Relaxed structures: Fm-3m HfN(100) on Fm-3m SrO(100)

5 cells of HfN(100) on 4 of SrO(100), with [031] along [011]; the film is strained by +2.0% and +2.0% in the plane and −0.4% along its normal. The learned potential PET-MAD placed the film on the substrate, for up to three pairs of terminations. DFT then relaxed up to 6 Å on each side of the interface, with the rest of the substrate held and the rest of the film rigid, and the same atoms of each slab alone.

The interface (30 Hf, 30 N, 28 O and 28 Sr atoms), relaxed in r2SCAN+rVV10:
116
Lattice="7.2816 0 0 0 7.2816 0 0 0 43.2" pbc="T T F"
Sr 0 0 6.758
Sr 3.64 0 6.758
O 1.819 1.816 6.829
O 5.46 1.816 6.829
Sr 0 3.641 6.758
Sr 3.64 3.641 6.758
O 1.819 5.457 6.829
O 5.46 5.457 6.829
O 3.639 0.001 9.31
O 7.28 0.001 9.31
Sr 1.821 1.822 9.308
Sr 5.462 1.822 9.308
O 3.639 3.642 9.31
O 7.28 3.642 9.31
Sr 1.821 5.463 9.308
Sr 5.462 5.463 9.308
Sr 0 0 11.89
Sr 3.641 0 11.89
O 1.82 1.82 11.89
O 5.461 1.82 11.89
Sr 0 3.641 11.89
Sr 3.641 3.641 11.89
O 1.82 5.461 11.89
O 5.461 5.461 11.89
O 0 0 14.464
O 3.641 0 14.464
Sr 1.82 1.82 14.464
Sr 5.461 1.82 14.464
O 0 3.641 14.464
O 3.641 3.641 14.464
Sr 1.82 5.461 14.464
Sr 5.461 5.461 14.464
Sr 0 0 17.039
Sr 3.641 0 17.039
O 1.82 1.82 17.039
O 5.461 1.82 17.039
Sr 0 3.641 17.039
Sr 3.641 3.641 17.039
O 1.82 5.461 17.039
O 5.461 5.461 17.039
Sr 1.842 1.809 19.599
Sr 5.441 1.834 19.599
O 3.655 3.698 19.635
Sr 1.835 5.452 19.582
Sr 5.449 5.473 19.582
O 3.629 7.227 19.635
O 0.022 3.713 19.658
O 7.263 7.212 19.659
O 1.738 1.71 21.959
O 5.551 1.939 21.958
Sr 7.061 0.119 22.214
Sr 0.225 3.527 22.213
Sr 3.395 0.006 22.328
Sr 3.889 3.64 22.327
O 1.991 5.138 22.786
O 5.296 5.794 22.785
N 4.358 3.974 25.046
Hf 2.113 4.832 24.956
Hf 5.174 6.104 24.957
N 2.93 6.963 25.045
N 5.848 1.063 25.086
N 1.44 2.593 25.086
N 0.003 5.47 25.113
Hf 0.749 0.442 25.302
Hf 3.645 1.828 25.268
Hf 6.539 3.216 25.303
N 3.644 1.828 27.335
N 2.162 4.768 27.258
N 5.126 6.17 27.258
N 0.747 0.383 27.364
Hf 5.808 1.047 27.4
Hf 1.481 2.61 27.4
N 6.541 3.274 27.364
Hf 4.335 4.05 27.368
Hf 0.004 5.469 27.38
Hf 2.953 6.889 27.368
Hf 0.728 0.363 29.58
N 5.831 1.111 29.648
Hf 3.644 1.829 29.573
N 1.458 2.547 29.648
Hf 6.561 3.295 29.58
N 4.385 4.018 29.63
Hf 2.203 4.739 29.565
N 0.003 5.47 29.636
Hf 5.085 6.201 29.565
N 2.903 6.923 29.63
N 0.732 0.373 31.837
Hf 5.829 1.101 31.837
N 3.644 1.829 31.837
Hf 1.46 2.558 31.837
N 6.557 3.286 31.837
Hf 4.372 4.014 31.837
N 2.188 4.742 31.837
Hf 0.003 5.47 31.837
N 5.101 6.199 31.837
Hf 2.916 6.927 31.837
Hf 0.734 0.373 34.076
N 5.832 1.101 34.102
Hf 3.647 1.829 34.076
N 1.463 2.558 34.102
Hf 6.56 3.286 34.076
N 4.375 4.014 34.102
Hf 2.191 4.742 34.076
N 0.006 5.47 34.102
Hf 5.103 6.198 34.076
N 2.919 6.926 34.102
Hf 5.833 1.101 36.219
Hf 1.464 2.558 36.219
Hf 4.377 4.014 36.219
Hf 0.008 5.471 36.219
Hf 2.921 6.927 36.219
N 0.737 0.374 36.402
N 3.65 1.83 36.402
N 6.562 3.287 36.402
N 2.193 4.743 36.402
N 5.106 6.199 36.402

The strained slab of Fm-3m HfN(100) alone (30 Hf and 30 N atoms), relaxed in r2SCAN+rVV10:
60
Lattice="7.2816 0 0 0 7.2816 0 0 0 25.6" pbc="T T F"
N 5.831 1.107 7.16
N 1.462 2.563 7.16
N 4.375 4.019 7.16
N 0.006 5.476 7.16
N 2.918 6.932 7.16
Hf 0.734 0.378 7.304
Hf 3.646 1.835 7.304
Hf 6.559 3.291 7.304
Hf 2.19 4.747 7.304
Hf 5.103 6.204 7.304
N 0.733 0.379 9.386
N 3.646 1.835 9.386
N 6.559 3.292 9.386
N 2.19 4.748 9.386
N 5.102 6.204 9.386
Hf 5.83 1.107 9.491
Hf 1.461 2.564 9.491
Hf 4.374 4.02 9.49
Hf 0.005 5.476 9.491
Hf 2.918 6.932 9.491
Hf 0.733 0.38 11.647
Hf 3.646 1.836 11.647
Hf 6.558 3.292 11.647
Hf 2.189 4.749 11.647
Hf 5.102 6.205 11.647
N 5.83 1.108 11.734
N 1.461 2.564 11.734
N 4.374 4.021 11.734
N 0.005 5.477 11.734
N 2.917 6.933 11.734
N 0.733 0.38 13.917
Hf 5.83 1.108 13.917
N 3.646 1.836 13.917
Hf 1.461 2.564 13.917
N 6.558 3.293 13.917
Hf 4.374 4.021 13.917
N 2.189 4.749 13.917
Hf 0.005 5.477 13.917
N 5.102 6.205 13.917
Hf 2.917 6.933 13.917
Hf 0.736 0.38 16.156
N 5.833 1.108 16.182
Hf 3.648 1.836 16.156
N 1.464 2.564 16.182
Hf 6.561 3.292 16.156
N 4.377 4.021 16.182
Hf 2.192 4.749 16.156
N 0.008 5.477 16.182
Hf 5.105 6.205 16.156
N 2.92 6.933 16.182
Hf 5.835 1.108 18.299
Hf 1.466 2.565 18.299
Hf 4.378 4.021 18.299
Hf 0.009 5.477 18.299
Hf 2.922 6.934 18.299
N 0.739 0.381 18.482
N 3.651 1.837 18.482
N 6.564 3.293 18.482
N 2.195 4.75 18.482
N 5.107 6.206 18.482
